Relaxed surfaces of PdSnSe2 (Imma)

Miller indices refer to the conventional cell with roughly a = 11.8 Å, b = 6.8 Å, c = 4.9 Å. A slab's termination, or an adsorbate's site, needn't be the most stable one. Unless it was free, the lattice is the bulk crystal's, which may come from another functional.

A (100) slab (6 Pd, 12 Se and 6 Sn atoms), relaxed in r2SCAN+rVV10 with the first 10 atoms held:
24
Lattice="4.6794 0 0 0 6.69 0 0 0 32.5895" pbc="T T F"
Sn 3.105 1.672 13.243
Sn 1.575 5.017 13.243
Se 0 0 14.957
Se 0 3.345 14.957
Pd 1.17 1.672 16.295
Pd 3.51 5.017 16.295
Se 2.34 0 17.632
Se 2.34 3.345 17.632
Sn 3.914 1.672 19.346
Sn 0.765 5.017 19.346
Sn 0.477 5.017 7.986
Se 2.392 0.051 8.792
Se 2.392 3.294 8.792
Pd 1.245 1.672 10.218
Pd 3.492 5.017 10.182
Se 0.021 0.003 11.53
Se 0.021 3.342 11.53
Se 2.319 0.003 21.06
Se 2.319 3.342 21.06
Pd 1.094 1.672 22.372
Pd 3.527 5.017 22.407
Se 4.627 0.051 23.797
Se 4.627 3.294 23.797
Sn 1.863 5.017 24.603

A (100) slab (6 Pd, 12 Se and 6 Sn atoms), relaxed in r2SCAN+rVV10 with the first 8 atoms held:
24
Lattice="4.6794 0 0 0 6.69 0 0 0 30.8756" pbc="T T F"
Se 2.34 0 13.243
Se 2.34 3.345 13.243
Pd 1.17 1.672 14.581
Pd 3.51 5.017 14.581
Se 0 0 15.918
Se 0 3.345 15.918
Sn 3.105 1.672 17.632
Sn 1.575 5.017 17.632
Se 0 0 7.145
Se 0 3.345 7.145
Pd 1.122 1.672 8.509
Pd 3.558 5.017 8.509
Se 2.34 0 9.818
Se 2.34 3.345 9.818
Sn 3.906 1.672 11.462
Sn 0.773 5.017 11.462
Se 0 0 19.398
Se 0 3.345 19.398
Pd 1.099 1.672 20.823
Pd 3.58 5.017 20.823
Se 2.34 0 22.171
Se 2.34 3.345 22.171
Sn 4.35 1.672 23.201
Sn 0.33 5.017 23.201
